Relaxed point defects in Li3Ga5N6 (R3m)

Each is one defect in a periodic cell, named by the atoms that it adds and removes. Nearby atoms may have rearranged, and its site needn't be the most stable one. Unless it was free, the lattice is the bulk crystal's, which may come from another functional.

N in place of one Li atom (Ga40Li23N49, charge -1, atomic moments summing to 0.7 μB), loosely relaxed in r2SCAN:
112
Lattice="-6.4899 -3.7469 8.0467 0 7.4939 8.0467 -6.4899 3.7469 -8.0467" pbc="T T T"
Li -6.503 3.756 -6.125
N -8.071 2.889 -5.417
N -4.937 2.886 -5.409
N -6.508 5.574 -5.428
N -6.506 1.935 -2.596
N -8.082 4.72 -2.594
N -4.904 4.74 -2.63
N -9.747 1.894 -2.523
N -3.24 1.888 -2.468
N -6.499 7.526 -2.534
Ga -8.187 2.863 -1.968
Ga -4.837 2.885 -2.02
Ga -6.496 5.706 -1.923
Li -3.273 1.897 -0.225
N -4.886 2.95 -0.113
N -8.128 2.921 -0.044
N -6.505 5.639 -0.013
N -3.277 5.663 -0.006
N -1.611 2.833 0.052
Li -9.733 1.904 0.161
Ga -6.495 2.018 0.205
Li -6.499 7.474 0.455
Ga -8.019 4.737 0.585
Ga -4.992 4.745 0.593
Li -4.47 2.688 1.75
Li -9.759 0.088 1.949
Li -3.262 0.198 1.931
Li -6.502 0.189 1.954
Li -8.129 2.723 1.956
Li -11.319 2.825 1.997
Li -1.726 2.784 1.989
Li -9.757 5.625 1.953
Li -3.226 5.639 1.951
Li -8.1 8.454 2.019
Li -4.894 8.466 2.016
N -6.215 2.149 2.12
N -8.067 -0.862 2.632
N -4.944 -0.834 2.638
N -11.311 4.74 2.648
N -4.755 4.712 2.646
N -1.676 4.74 2.647
N -9.733 7.438 2.629
N -3.247 7.452 2.63
N -8.201 4.68 2.652
N -9.762 1.879 2.898
N -6.496 7.571 2.862
N -3.228 1.883 3.003
N -6.567 1.65 3.359
Ga -8.055 6.489 3.435
Ga -4.925 6.504 3.43
Ga -1.574 0.942 3.548
Ga -11.428 0.958 3.511
Ga -9.736 3.795 3.548
Li -6.433 3.884 3.485
Ga -6.508 9.439 3.526
Ga -3.253 3.814 3.579
Ga -8.284 0.834 3.701
Ga -4.783 0.874 3.718
N -8.131 6.555 5.399
N -4.868 6.555 5.395
N -6.487 -1.809 5.472
N -9.756 3.785 5.479
N -3.235 3.795 5.502
N -11.345 6.568 5.473
N -1.645 6.563 5.468
N -8.171 0.92 5.595
N -4.82 0.921 5.622
N -6.491 3.772 5.589
Ga -6.5 7.505 5.931
Ga -9.791 1.909 6.079
Ga -6.495 1.915 6.085
Ga -3.198 1.909 6.077
Ga -11.423 4.677 6.125
Ga -8.099 4.693 6.086
Ga -4.894 4.698 6.102
Ga -1.567 4.678 6.139
Ga -9.72 7.549 6.064
Ga -3.275 7.513 6.054
Ga -4.822 -0.961 6.17
Ga -8.132 -0.948 6.15
N -6.501 7.54 7.934
N -6.506 -3.716 7.98
N -3.229 1.913 8.045
Li -6.497 3.774 8.019
N -9.737 7.476 8.032
N -3.27 7.478 8.027
N -4.917 -0.913 8.106
N -6.504 1.845 8.061
N -11.342 4.724 8.08
N -8.16 4.749 8.051
N -1.656 4.732 8.089
N -4.835 4.753 8.065
Ga -6.509 -1.822 8.547
Ga -8.105 0.945 8.511
Ga -4.893 0.949 8.492
Ga -9.741 3.815 8.536
Ga -3.252 3.811 8.54
Ga -11.341 6.567 8.473
Ga -8.132 6.586 8.493
Ga -4.869 6.592 8.512
Ga -1.673 6.573 8.498
Li -6.488 2.004 10.012
Li -8.018 4.658 10.009
Li -4.968 4.659 10.018
N -6.491 3.79 10.998
Li -6.508 0.046 11.589
Ga -8.159 2.808 11.588
Ga -4.82 2.806 11.594
Li -9.731 5.613 11.619
Li -3.263 5.647 11.585
Ga -6.493 5.723 11.584
Ga -6.498 3.776 14.027

N in place of one Li atom (Ga40Li23N49, charge -3, atomic moments summing to 0.8 μB), loosely relaxed in r2SCAN:
112
Lattice="-6.4899 -3.7469 8.0467 0 7.4939 8.0467 -6.4899 3.7469 -8.0467" pbc="T T T"
Li -6.526 3.768 -6.067
N -8.075 2.828 -5.411
N -4.936 2.889 -5.434
N -6.668 5.552 -5.364
N -6.497 1.897 -2.595
N -8.13 4.669 -2.567
N -4.977 4.69 -2.626
N -9.738 1.876 -2.539
N -3.233 1.9 -2.472
N -6.513 7.508 -2.466
Ga -4.85 2.844 -1.985
Ga -8.163 2.789 -1.936
Ga -6.512 5.647 -1.945
N -8.093 2.806 0.007
N -4.921 2.844 -0.004
N -6.524 5.571 0.024
Li -6.497 7.499 0.021
Li -3.261 1.884 0.135
N -1.582 2.794 0.099
Li -9.886 1.961 0.16
Ga -4.89 4.696 0.384
Ga -6.503 1.918 0.475
Ga -8.106 4.628 0.544
Li -6.465 -0.013 1.907
Li -3.246 5.62 1.919
Li -3.244 0.081 1.968
Li -9.689 0.373 2.025
N -10.476 2.313 1.997
Li -8.425 2.565 2.018
Li -4.816 2.82 1.972
Li -1.736 2.797 2.004
Li -9.771 5.642 1.981
Li -6.483 5.691 1.975
Li -8.025 8.378 1.983
Li -4.926 8.385 1.973
N -8.005 -0.928 2.607
N -4.913 -0.91 2.622
N -6.445 1.78 2.612
N -8.213 4.706 2.615
N -4.819 4.73 2.649
N -3.26 7.431 2.645
N -9.729 7.455 2.634
N -1.716 4.739 2.682
N -11.387 4.877 2.685
N -3.277 1.893 2.896
N -6.489 7.496 2.932
Ga -11.39 1.17 3.382
Ga -9.948 3.662 3.382
Ga -4.88 0.942 3.51
Ga -8.165 6.504 3.529
Ga -4.833 6.538 3.537
Ga -6.468 9.442 3.527
Ga -1.645 0.921 3.557
Li -6.596 3.694 3.551
Ga -3.262 3.804 3.556
Ga -7.823 0.77 3.716
N -9.41 1.666 3.774
N -6.497 -1.896 5.417
N -4.849 0.955 5.419
N -9.787 3.84 5.417
N -3.262 3.764 5.485
N -11.353 6.581 5.48
N -8.134 6.555 5.454
N -4.852 6.551 5.469
N -1.646 6.567 5.487
N -6.502 3.725 5.577
N -7.886 0.81 5.661
Ga -9.681 1.844 5.724
Ga -4.868 -0.936 6.004
Ga -6.501 7.503 5.985
Ga -3.253 1.859 6.055
Ga -11.389 4.689 6.098
Ga -8.128 4.654 6.063
Ga -4.919 4.665 6.107
Ga -1.613 4.68 6.109
Ga -9.741 7.551 6.114
Ga -3.254 7.553 6.109
Ga -8.083 -1.018 6.209
Ga -6.401 1.89 6.211
N -5.039 -0.841 7.848
N -9.732 1.87 7.94
N -6.48 -3.717 8.034
N -3.265 1.847 8.035
N -8.169 4.712 8.042
N -6.487 7.493 7.981
N -6.456 1.845 8.149
N -11.331 4.735 8.067
N -4.829 4.701 8.062
N -1.676 4.713 8.066
N -9.724 7.477 8.056
N -3.243 7.451 8.063
Li -6.506 3.756 8.173
Ga -8.081 0.919 8.434
Ga -9.755 3.759 8.432
Ga -3.247 3.754 8.529
Ga -8.157 6.547 8.523
Ga -4.835 6.537 8.504
Ga -1.632 6.554 8.528
Ga -11.309 6.577 8.587
Ga -6.399 -1.773 8.698
Ga -4.909 0.803 8.703
Li -8.093 4.631 10.018
Li -4.941 4.636 10.013
Li -6.535 1.981 10.052
N -6.524 3.768 10.945
Li -6.459 -0.016 11.565
Ga -8.171 2.798 11.604
Ga -4.864 2.84 11.605
Ga -6.499 5.631 11.556
Li -3.227 5.611 11.575
Li -9.741 5.74 11.596
Ga -6.481 3.764 14.1

N in place of one Ga atom (Ga39Li24N49, charge +2), loosely relaxed in r2SCAN:
112
Lattice="-6.4899 -3.7469 8.0467 0 7.4939 8.0467 -6.4899 3.7469 -8.0467" pbc="T T T"
Li -6.502 3.754 -6.098
N -8.098 2.849 -5.44
N -4.935 2.85 -5.404
N -6.5 5.544 -5.392
N -6.483 1.885 -2.575
N -8.105 4.666 -2.57
N -4.888 4.67 -2.571
N -6.498 7.5 -2.454
N -9.721 1.867 -2.401
N -3.248 1.871 -2.439
Ga -8.13 2.79 -1.915
Ga -4.851 2.812 -1.921
Ga -6.496 5.648 -1.942
Li -9.722 1.867 0.05
N -8.021 2.786 0.037
N -4.878 2.84 0.024
N -6.503 5.571 0.017
Li -6.502 7.503 0.023
Li -3.294 1.802 0.079
N -1.618 2.817 0.059
Ga -6.409 1.911 0.546
Ga -8.082 4.655 0.487
Ga -4.895 4.676 0.466
Li -6.253 -0.139 1.933
Li -3.234 5.613 1.934
Li -9.723 0.104 1.984
Li -8.194 2.745 1.986
Li -11.277 2.76 1.993
Li -4.76 2.76 2.006
Li -1.697 2.762 2.004
Li -9.747 5.624 1.951
Li -6.51 5.704 1.963
Li -8.025 8.377 1.999
Li -4.95 8.405 1.963
Li -3.467 -0.092 2.05
N -8.006 -0.906 2.608
N -6.464 1.767 2.607
N -8.179 4.723 2.644
N -4.809 4.712 2.634
N -3.239 7.43 2.631
N -9.759 7.461 2.605
N -11.296 4.731 2.657
N -1.685 4.72 2.663
N -9.725 1.869 2.945
N -3.262 1.862 2.939
N -6.502 7.503 2.925
N -4.91 -0.912 3.016
Ga -4.826 6.534 3.442
Ga -8.038 0.894 3.523
Ga -1.622 0.913 3.537
Ga -3.235 3.785 3.538
Ga -8.151 6.527 3.537
Ga -6.483 9.417 3.535
Ga -11.398 0.924 3.551
Ga -4.909 0.91 3.649
Li -6.497 3.743 3.553
Ga -9.743 3.788 3.551
N -4.835 6.541 5.355
N -8.079 0.92 5.465
N -9.73 3.773 5.474
N -3.257 3.781 5.486
N -8.114 6.548 5.475
N -11.336 6.563 5.478
N -1.659 6.552 5.486
N -6.523 -1.865 5.558
N -4.89 0.962 5.558
N -6.484 3.753 5.612
Ga -4.908 4.697 5.911
Ga -6.451 7.474 5.884
Ga -3.276 7.528 5.909
Ga -9.729 1.871 5.995
Ga -3.247 1.877 6.03
Ga -4.843 -0.951 6.117
Ga -11.382 4.678 6.104
Ga -8.103 4.67 6.125
Ga -1.596 4.67 6.098
Ga -9.724 7.522 6.134
Ga -8.138 -0.941 6.158
Ga -6.496 1.899 6.159
N -9.735 1.873 7.994
N -3.276 1.926 8.018
N -4.88 5.186 8.049
N -6.076 7.256 7.963
N -0.065 7.492 8.019
N -4.908 -0.917 8.086
N -6.496 1.862 8.106
Li -6.45 3.824 8.121
N -11.321 4.717 8.063
N -8.142 4.675 8.072
N -1.707 4.729 8.055
N -4.81 6.525 8.103
N -3.685 7.253 8.052
N -9.67 7.425 8.085
Ga -6.496 -1.827 8.54
Ga -8.091 0.923 8.541
Ga -4.912 0.915 8.54
Ga -9.742 3.774 8.514
Ga -11.319 6.546 8.532
Ga -3.24 3.82 8.58
Ga -8.107 6.467 8.594
Ga -1.687 6.513 8.577
Li -6.487 1.959 10.05
Li -8.016 4.61 10.052
Li -4.903 4.921 10.098
N -6.487 3.769 10.987
Li -6.484 -0.003 11.63
Ga -8.139 2.783 11.584
Ga -4.845 2.822 11.584
Li -9.733 5.633 11.596
Li -3.245 5.621 11.729
Ga -6.488 5.67 11.696
Ga -6.493 3.747 14.077

N in place of one Ga atom (Ga39Li24N49, charge -2), loosely relaxed in r2SCAN:
112
Lattice="-6.4899 -3.7469 8.0467 0 7.4939 8.0467 -6.4899 3.7469 -8.0467" pbc="T T T"
Li -6.507 3.755 -6.098
N -8.065 2.828 -5.405
N -4.946 2.849 -5.399
N -6.507 5.547 -5.406
N -6.5 1.915 -2.603
N -8.108 4.682 -2.595
N -4.887 4.663 -2.56
N -3.267 1.855 -2.469
N -6.473 7.488 -2.507
N -9.719 1.87 -2.336
Ga -8.111 2.816 -1.896
Ga -4.858 2.767 -1.904
Ga -6.495 5.654 -1.941
N -6.714 0.127 -0.139
Li -9.753 1.889 -0.122
N -4.931 2.793 0.042
N -6.479 5.569 0.017
N -8.09 8.415 0.021
N -1.635 2.814 0.054
N -8.092 2.878 0.051
Li -3.306 1.71 0.239
Li -6.455 7.476 0.179
Ga -6.549 1.861 0.54
Ga -4.889 4.637 0.458
Ga -8.086 4.686 0.492
Li -5.708 -0.453 1.354
Li -11.24 2.741 1.947
Li -9.751 5.635 1.949
Li -3.253 5.625 1.931
Li -3.455 -0.343 2.004
Li -9.757 0.139 1.985
Li -8.241 2.76 1.986
Li -4.834 2.753 2.002
Li -1.702 2.765 1.997
Li -6.489 5.678 1.984
Li -8.081 8.409 1.999
Li -4.918 8.401 1.984
N -6.498 1.837 2.65
N -11.3 4.741 2.644
N -8.182 4.737 2.647
N -4.81 4.724 2.629
N -1.69 4.726 2.628
N -9.725 7.448 2.641
N -3.25 7.427 2.625
N -8.083 -0.908 2.653
N -3.279 1.87 2.904
N -6.499 7.503 2.875
N -9.743 1.882 2.977
N -4.92 -0.904 3.193
Ga -8 0.874 3.498
Ga -1.66 0.89 3.508
Ga -3.251 3.783 3.53
Ga -8.15 6.544 3.54
Ga -4.849 6.55 3.509
Ga -6.496 9.409 3.539
Ga -11.411 0.922 3.562
Ga -4.968 0.931 3.601
Li -6.509 3.747 3.573
Ga -9.748 3.806 3.56
N -3.234 3.79 5.449
N -8.151 6.549 5.445
N -1.649 6.532 5.449
N -4.887 6.575 5.407
N -6.556 -1.871 5.543
N -8.081 0.923 5.465
N -4.901 1.002 5.545
N -9.725 3.782 5.484
N -11.349 6.562 5.45
N -6.479 3.785 5.581
Ga -4.875 -0.928 6.04
Ga -9.723 1.873 5.978
Ga -3.248 1.898 6.01
Ga -8.181 -0.959 6.145
Ga -6.503 1.954 6.147
Ga -11.386 4.68 6.103
Ga -8.069 4.702 6.144
Ga -4.888 4.744 6.078
Ga -1.574 4.66 6.106
Ga -6.517 7.513 6.055
Ga -3.3 7.49 6.076
Ga -9.735 7.497 6.15
N -4.938 -0.895 8.047
N -9.732 1.872 7.987
N -3.244 1.871 8.005
N -4.624 4.917 7.981
N -3.306 7.168 7.975
N -6.498 1.888 8.102
N -11.308 4.702 8.063
N -8.134 4.746 8.09
N -9.783 7.448 8.098
Li -6.376 3.895 8.289
Ga -6.5 -1.833 8.509
Ga -8.084 0.923 8.526
Ga -4.906 0.928 8.508
Ga -9.708 3.79 8.506
Ga -3.207 3.769 8.502
Ga -11.343 6.537 8.538
Ga -1.614 6.511 8.502
N -4.219 6.197 8.594
Ga -8.132 6.616 8.586
Li -6.489 1.967 10.044
Li -8.051 4.682 10.049
Li -4.671 5.046 10.047
N -6.501 3.785 10.95
Li -6.48 -0.001 11.592
Ga -8.144 2.801 11.576
Ga -4.844 2.872 11.553
Li -9.742 5.643 11.618
Ga -6.533 5.714 11.646
Li -3.226 5.615 11.81
Ga -6.508 3.743 14.056
N -6.484 3.748 16.052

N in place of one Ga atom (Ga39Li24N49, charge -4), loosely relaxed in r2SCAN:
112
Lattice="-6.4899 -3.7469 8.0467 0 7.4939 8.0467 -6.4899 3.7469 -8.0467" pbc="T T T"
Li -6.482 3.802 -6.149
N -8.11 2.962 -5.473
N -4.927 2.873 -5.418
N -6.462 5.564 -5.426
N -6.489 1.934 -2.695
N -8.054 4.67 -2.588
N -4.866 4.679 -2.607
N -3.212 1.903 -2.536
N -6.462 7.479 -2.503
N -9.711 1.859 -2.419
Ga -4.84 2.789 -1.982
Ga -8.095 2.789 -1.937
Ga -6.441 5.661 -1.876
N -4.899 2.817 -0.052
N -9.684 5.603 -0.058
Li -9.704 1.858 0.048
N -8.038 2.845 0.015
Li -3.228 1.893 0.075
N -6.397 5.584 0.065
N -4.798 8.366 0.062
Ga -6.461 1.855 0.408
Li -6.538 7.53 0.434
Ga -7.979 4.688 0.532
Ga -4.765 4.654 0.599
Li -6.319 -0.104 1.882
Li -3.394 -0.006 1.925
Li -4.767 2.654 1.932
Li -9.727 5.616 1.926
Li -9.696 0.061 1.978
Li -8.133 2.747 1.968
Li -1.657 2.742 1.972
Li -11.258 2.761 1.963
Li -8.361 8.568 2.035
Li -6.21 5.715 2.233
Li -4.929 8.029 2.333
N -4.751 4.492 2.53
N -8.004 -0.901 2.629
N -6.459 1.761 2.616
N -11.267 4.706 2.621
N -8.162 4.709 2.602
N -1.58 4.665 2.627
N -9.805 7.42 2.612
N -3.08 7.49 2.583
N -6.838 7.805 2.596
N -4.904 -0.912 2.903
N -3.232 1.84 2.913
N -9.7 1.868 2.9
Ga -3.227 3.824 3.399
Ga -6.576 9.53 3.422
Ga -11.371 0.926 3.527
Ga -8.01 0.884 3.499
Ga -1.615 0.937 3.518
Li -6.408 3.739 3.51
Ga -9.707 3.785 3.522
Ga -8.13 6.532 3.481
Ga -4.887 0.905 3.595
N -6.08 6.966 3.642
Li -4.379 6.226 3.654
N -8.063 0.917 5.431
N -3.197 3.737 5.386
N -9.726 3.756 5.436
N -8.207 6.532 5.429
N -1.589 6.523 5.388
N -6.489 -1.873 5.524
N -4.864 0.949 5.526
N -6.504 3.713 5.519
N -11.331 6.518 5.461
Ga -6.395 7.426 5.512
N -4.729 6.472 5.84
Ga -9.709 1.869 5.99
Ga -3.191 1.875 5.992
Ga -4.867 4.547 6.043
Ga -3.134 7.557 6.027
Ga -4.823 -0.952 6.102
Ga -8.129 -0.929 6.124
Ga -6.5 1.898 6.14
Ga -8.089 4.673 6.101
Ga -1.571 4.656 6.082
Ga -9.736 7.489 6.135
Ga -11.365 4.629 6.168
N -9.699 1.861 7.925
Ga -4.834 6.536 7.852
N -6.509 7.497 7.943
N -4.843 4.633 8.04
N -8.149 4.693 8.035
N -1.702 4.736 8.031
N -12.94 7.472 7.99
N -3.198 7.502 8.026
N -8.058 -0.885 8.072
N -4.881 -0.918 8.061
N -6.495 1.807 8.085
N -9.748 7.415 8.089
Li -6.497 3.731 8.201
Ga -6.477 -1.837 8.482
Ga -4.874 0.924 8.501
Ga -3.26 3.757 8.505
Ga -8.098 6.54 8.457
Ga -1.643 6.58 8.489
Ga -8.15 0.969 8.64
Ga -11.304 6.427 8.608
Ga -9.692 3.679 8.681
Li -6.439 1.93 10.04
Li -7.966 4.685 10.008
Li -4.917 4.827 9.981
N -6.45 3.755 10.951
Ga -8.181 2.759 11.453
Li -6.456 -0.01 11.6
Ga -4.831 2.821 11.566
Li -9.695 5.579 11.554
Ga -6.468 5.654 11.64
Li -3.304 5.65 11.712
Ga -6.466 3.707 14.04

N in place of one Ga atom (Ga39Li24N49, charge +1, atomic moments summing to 0.8 μB), loosely relaxed in r2SCAN:
112
Lattice="-6.4899 -3.7469 8.0467 0 7.4939 8.0467 -6.4899 3.7469 -8.0467" pbc="T T T"
Li -6.515 3.743 -6.102
N -8.101 2.844 -5.429
N -4.937 2.848 -5.409
N -6.503 5.54 -5.393
N -6.479 1.886 -2.578
N -8.107 4.666 -2.57
N -4.888 4.674 -2.575
N -3.248 1.863 -2.458
N -6.499 7.501 -2.455
N -9.72 1.866 -2.386
Ga -8.122 2.789 -1.916
Ga -4.839 2.806 -1.93
Ga -6.498 5.649 -1.943
Li -9.72 1.865 0.014
N -8.013 2.783 0.037
N -4.878 2.836 0.02
N -6.501 5.569 0.015
Li -6.505 7.505 0.031
Li -3.293 1.793 0.096
N -1.618 2.818 0.058
Ga -6.403 1.879 0.535
Ga -8.085 4.656 0.489
Ga -4.895 4.67 0.466
Li -6.224 -0.155 1.918
Li -9.744 5.642 1.946
Li -3.236 5.615 1.933
Li -3.495 -0.103 2.014
Li -9.712 0.098 1.98
Li -8.185 2.738 1.982
Li -11.273 2.758 1.988
Li -4.763 2.758 2.001
Li -1.704 2.761 2.005
Li -6.506 5.708 1.962
Li -8.032 8.381 1.987
Li -4.951 8.399 1.962
N -7.999 -0.908 2.611
N -6.457 1.763 2.609
N -8.179 4.725 2.638
N -4.809 4.714 2.624
N -3.24 7.429 2.621
N -9.757 7.467 2.616
N -11.294 4.736 2.655
N -1.687 4.722 2.66
N -9.721 1.867 2.947
N -3.265 1.864 2.938
N -6.502 7.503 2.91
N -4.905 -0.915 3.055
Ga -11.398 0.918 3.545
Ga -8.028 0.888 3.521
Ga -1.633 0.902 3.534
Ga -9.739 3.792 3.545
Ga -3.243 3.788 3.545
Ga -8.15 6.536 3.537
Ga -4.827 6.535 3.454
Ga -6.491 9.412 3.535
Li -6.488 3.744 3.558
Ga -4.906 0.916 3.654
N -4.844 6.546 5.353
N -8.076 0.916 5.465
N -9.734 3.772 5.47
N -3.258 3.781 5.482
N -8.115 6.544 5.472
N -11.339 6.564 5.477
N -1.657 6.552 5.484
N -6.526 -1.865 5.563
N -4.891 0.965 5.565
N -6.479 3.756 5.591
Ga -6.447 7.471 5.92
Ga -9.725 1.869 5.99
Ga -3.246 1.887 6.033
Ga -4.904 4.719 5.987
Ga -3.292 7.512 5.988
Ga -4.846 -0.948 6.111
Ga -11.384 4.679 6.102
Ga -8.093 4.664 6.118
Ga -1.604 4.674 6.103
Ga -9.72 7.514 6.132
Ga -8.153 -0.95 6.153
Ga -6.498 1.915 6.153
N -9.735 1.874 7.989
N -3.275 1.936 8.022
N -4.865 5.128 8.012
N -6.111 7.274 7.952
N -3.628 7.268 8.013
N -0.072 7.486 8.022
N -4.909 -0.916 8.086
N -6.496 1.862 8.105
Li -6.442 3.828 8.138
N -11.318 4.717 8.061
N -8.139 4.677 8.068
N -1.705 4.728 8.061
N -9.664 7.419 8.085
N -4.805 6.522 8.195
Ga -6.498 -1.833 8.538
Ga -8.091 0.923 8.54
Ga -4.908 0.92 8.538
Ga -9.737 3.778 8.514
Ga -11.32 6.548 8.534
Ga -3.276 3.854 8.568
Ga -8.075 6.478 8.583
Ga -1.733 6.528 8.566
Li -8.015 4.614 10.047
Li -6.49 1.966 10.052
Li -4.907 4.952 10.059
N -6.491 3.771 10.987
Li -6.487 -0.001 11.628
Ga -8.147 2.788 11.592
Ga -4.842 2.839 11.581
Li -9.73 5.622 11.603
Li -3.242 5.619 11.735
Ga -6.491 5.665 11.7
Ga -6.502 3.743 14.081

N in place of one Ga atom (Ga39Li24N49, charge -1, atomic moments summing to 0.8 μB), loosely relaxed in r2SCAN:
112
Lattice="-6.4899 -3.7469 8.0467 0 7.4939 8.0467 -6.4899 3.7469 -8.0467" pbc="T T T"
Li -6.494 3.765 -6.089
N -8.072 2.832 -5.43
N -4.945 2.851 -5.399
N -6.506 5.547 -5.403
N -6.503 1.914 -2.602
N -8.108 4.682 -2.593
N -4.887 4.659 -2.557
N -6.474 7.489 -2.501
N -3.265 1.837 -2.446
N -9.726 1.872 -2.339
Ga -8.119 2.812 -1.903
Ga -4.86 2.766 -1.904
Ga -6.494 5.654 -1.938
N -6.652 0.095 -0.117
Li -9.755 1.889 -0.134
N -4.932 2.797 0.041
N -8.092 2.871 0.046
N -6.488 5.57 0.019
N -8.11 8.429 0.017
N -1.637 2.815 0.058
Li -3.308 1.731 0.218
Li -6.46 7.479 0.173
Ga -6.544 1.858 0.534
Ga -4.892 4.641 0.454
Ga -8.087 4.68 0.493
Li -5.752 -0.424 1.452
Li -11.234 2.738 1.948
Li -3.254 5.627 1.929
Li -3.457 -0.284 2.027
Li -9.753 0.139 1.982
Li -8.238 2.757 1.984
Li -4.84 2.757 2
Li -1.698 2.771 1.998
Li -9.752 5.618 1.959
Li -6.489 5.67 1.982
Li -8.059 8.399 2.011
Li -4.909 8.406 1.982
N -6.496 1.828 2.649
N -11.3 4.74 2.647
N -8.183 4.735 2.648
N -4.811 4.721 2.629
N -1.69 4.726 2.632
N -3.246 7.431 2.626
N -9.731 7.453 2.615
N -8.073 -0.905 2.651
N -3.28 1.863 2.896
N -6.5 7.504 2.87
N -9.738 1.879 2.983
N -4.911 -0.909 3.174
Ga -8.003 0.875 3.507
Ga -1.653 0.899 3.511
Ga -3.251 3.783 3.521
Ga -8.146 6.538 3.539
Ga -4.846 6.549 3.491
Ga -6.487 9.41 3.539
Ga -11.406 0.923 3.566
Ga -4.969 0.931 3.609
Li -6.509 3.742 3.579
Ga -9.746 3.8 3.565
N -3.229 3.782 5.447
N -1.643 6.532 5.448
N -8.149 6.555 5.446
N -4.894 6.578 5.388
N -6.556 -1.868 5.544
N -8.079 0.921 5.474
N -4.903 0.999 5.545
N -9.72 3.784 5.489
N -11.351 6.561 5.453
N -6.464 3.791 5.601
Ga -4.876 -0.927 6.046
Ga -9.724 1.873 5.984
Ga -3.251 1.89 6.008
Ga -4.867 4.745 6.024
Ga -3.293 7.471 6.025
Ga -8.18 -0.96 6.149
Ga -11.385 4.677 6.107
Ga -8.066 4.706 6.143
Ga -1.571 4.658 6.096
Ga -9.737 7.504 6.143
Ga -6.519 7.516 6.057
Ga -6.502 1.952 6.15
N -4.94 -0.895 8.048
N -9.734 1.875 7.989
N -3.255 1.895 8.006
N -4.61 4.972 7.968
N -3.359 7.126 7.968
N -0.022 7.494 8.006
N -6.5 1.887 8.106
N -11.311 4.708 8.064
N -8.133 4.747 8.088
N -9.777 7.45 8.092
Li -6.394 3.879 8.269
Ga -6.502 -1.828 8.513
Ga -8.09 0.926 8.53
Ga -4.911 0.926 8.512
Ga -9.708 3.792 8.502
Ga -3.188 3.754 8.541
N -4.217 6.185 8.535
Ga -11.34 6.54 8.538
Ga -1.598 6.505 8.54
Ga -8.125 6.615 8.579
Li -6.492 1.96 10.044
Li -8.054 4.689 10.046
Li -4.727 5.016 10.073
N -6.493 3.79 10.942
Li -6.477 -0.004 11.597
Ga -8.143 2.802 11.567
Ga -4.847 2.861 11.557
Li -9.737 5.646 11.625
Ga -6.533 5.715 11.655
Li -3.228 5.614 11.811
Ga -6.505 3.748 14.054

N in place of one Ga atom (Ga39Li24N49, charge -3, atomic moments summing to 0.8 μB), loosely relaxed in r2SCAN:
112
Lattice="-6.4899 -3.7469 8.0467 0 7.4939 8.0467 -6.4899 3.7469 -8.0467" pbc="T T T"
Li -6.455 3.784 -6.155
N -4.856 2.945 -5.452
N -7.994 2.848 -5.397
N -6.469 5.555 -5.422
Ga -6.353 2.202 -4.42
N -8.074 4.685 -2.589
N -4.851 4.692 -2.591
N -3.216 1.912 -2.537
N -6.454 2.053 -2.511
N -6.458 7.473 -2.499
N -9.698 1.858 -2.425
Ga -8.115 2.826 -1.907
Ga -4.773 2.837 -1.874
Ga -6.445 5.65 -1.886
Li -9.721 1.845 -0.053
N -8.066 2.81 0.033
N -4.858 2.827 0.043
N -6.442 5.516 0.049
Li -3.212 1.858 0.276
Ga -6.454 1.874 0.417
Li -6.494 7.438 0.384
Ga -8.052 4.645 0.484
Ga -4.776 4.682 0.635
Li -6.298 -0.104 1.863
Li -3.366 -0.082 1.938
Li -9.689 0.115 1.943
Li -11.251 2.744 1.929
Li -9.784 5.56 1.883
Li -8.187 2.706 1.959
Li -4.813 2.701 1.991
Li -1.629 2.775 2.007
Li -8.144 8.462 2.043
Li -6.424 5.441 2.115
Li -4.859 8.293 2.19
N -7.987 -0.898 2.603
N -6.46 1.745 2.615
N -8.234 4.599 2.595
N -4.821 4.573 2.615
N -11.304 4.692 2.621
N -1.617 4.682 2.626
N -6.778 7.23 2.579
N -9.773 7.386 2.603
N -3.12 7.51 2.583
N -4.88 -0.933 2.883
N -3.224 1.836 2.879
N -9.704 1.856 2.922
Ga -3.252 3.868 3.416
Ga -8.005 0.87 3.51
Ga -1.604 0.922 3.514
Ga -11.352 0.96 3.536
Li -6.447 3.636 3.549
Ga -9.756 3.743 3.532
Ga -8.277 6.365 3.459
Ga -4.874 0.889 3.573
Li -4.552 6.398 3.602
N -6.101 7.81 3.621
N -8.067 0.913 5.441
N -9.725 3.755 5.45
N -3.203 3.752 5.391
N -8.143 6.505 5.368
N -1.602 6.524 5.396
N -6.493 -1.874 5.507
N -4.866 0.939 5.506
N -6.497 3.707 5.523
N -11.319 6.518 5.453
Ga -6.441 7.527 5.632
N -4.774 6.512 5.764
Ga -9.704 1.872 6.017
Ga -3.213 1.89 5.976
Ga -4.873 4.578 6.016
Ga -3.149 7.57 6.025
Ga -4.829 -0.962 6.078
Ga -8.137 -0.939 6.138
Ga -6.498 1.891 6.131
Ga -8.074 4.65 6.105
Ga -1.563 4.65 6.078
Ga -9.705 7.481 6.09
Ga -11.368 4.626 6.167
Ga -4.818 6.533 7.841
N -6.499 7.506 7.901
N -4.893 -0.93 8.041
N -9.712 1.867 7.96
N -3.227 1.852 7.975
N -4.816 4.64 8.02
N -8.143 4.696 8.033
N -1.655 4.691 8.046
N -9.712 7.414 8.041
N -12.944 7.473 7.98
N -3.171 7.465 8.034
N -8.067 -0.894 8.084
N -6.51 1.811 8.076
N -11.296 4.651 8.119
Li -6.481 3.736 8.186
Ga -6.488 -1.841 8.484
Ga -4.909 0.908 8.479
Ga -3.239 3.759 8.507
Ga -11.288 6.483 8.543
Ga -8.082 6.537 8.474
Ga -1.614 6.529 8.489
Ga -8.154 0.96 8.632
Ga -9.693 3.691 8.674
Li -6.47 1.931 10.034
Li -7.974 4.677 10.006
Li -4.902 4.816 9.971
N -6.46 3.75 10.942
Ga -8.225 2.768 11.46
Li -6.469 -0.004 11.601
Ga -4.854 2.8 11.555
Li -9.661 5.615 11.558
Ga -6.461 5.649 11.621
Li -3.249 5.607 11.694
Ga -6.472 3.71 14.023
